Relaxed point defects in Hf2As2O9 (C2/m)

Each is one defect in a periodic cell, named by the atoms that it adds and removes. Nearby atoms may have rearranged, and its site needn't be the most stable one. Unless it was free, the lattice is the bulk crystal's, which may come from another functional.

One O vacancy (As12Hf12O53), relaxed in r2SCAN:
77
Lattice="-6.9715 0 7.6551 -13.9526 0 0.0048 20.9288 -10.2412 -0.0072" pbc="T T T"
O 10.728 -10.228 0.194
O 3.732 -6.823 0.196
O -3.206 -3.387 0.207
As 9.042 -10.207 0.327
As 2.047 -6.799 0.296
As -4.888 -3.386 0.331
O 13.267 -10.235 0.934
O 6.274 -6.806 0.944
O -0.666 -3.434 0.938
Hf 15.546 -10.205 1.042
Hf 1.635 -3.389 1.048
O 8.53 -8.85 1.146
O 15.481 -8.166 1.111
Hf 8.489 -6.789 1.098
O 1.556 -5.431 1.124
O -5.386 -2.002 1.137
O 1.538 -1.338 1.13
O 12.547 -6.811 1.207
O 8.527 -4.734 1.15
O 5.608 -3.313 1.161
O 5.551 -10.054 1.257
O 16.963 -10.173 2.607
As 5.725 -7.027 2.624
O 9.949 -6.804 2.613
As -1.115 -3.487 2.566
O 2.998 -3.408 2.609
As -8.116 -0.02 2.589
O 5.15 -5.463 3.028
O 14.461 -10.206 3.074
O 12.017 -8.905 3.088
Hf -2.076 -6.862 3.131
O 7.458 -6.85 3.083
O -1.943 -4.789 3.116
Hf -8.994 -3.487 3.08
O 0.493 -3.4 3.105
O -1.954 -2.119 3.052
O -8.876 -1.377 3.115
Hf -16.008 -0.172 3.124
Hf 16 -10.18 4.526
O 6.493 -10.091 4.466
O 1.957 -8.13 4.547
O -0.48 -6.807 4.542
Hf 9.005 -6.78 4.499
O 1.943 -5.429 4.548
O -5.018 -4.716 4.535
Hf 2.085 -3.377 4.532
O -5.029 -2 4.547
O -12.077 -1.328 4.512
O 8.978 -8.856 4.566
O -7.451 -3.365 4.552
O 4.012 -10.184 4.993
As 8.123 -10.183 5.024
O -2.989 -6.802 5.028
O -9.933 -3.371 5.017
As 1.146 -6.781 5.064
As -5.815 -3.367 5.05
O 1.403 -10.194 6.435
O -5.62 -6.786 6.423
O -12.537 -3.369 6.445
O -15.512 -1.992 6.439
O -1.535 -8.841 6.477
O 5.382 -8.147 6.5
O -8.546 -5.424 6.523
O -1.548 -4.732 6.483
Hf 5.375 -10.181 6.591
Hf -1.589 -6.78 6.613
Hf -8.558 -3.386 6.569
O -8.488 -1.329 6.625
O 7.644 -10.211 6.661
O 0.686 -6.781 6.7
O -6.268 -3.374 6.692
As 11.89 -10.166 7.332
As 4.865 -6.783 7.337
As -2.048 -3.353 7.285
O 10.207 -10.192 7.436
O 3.189 -6.783 7.45
O -3.734 -3.361 7.423
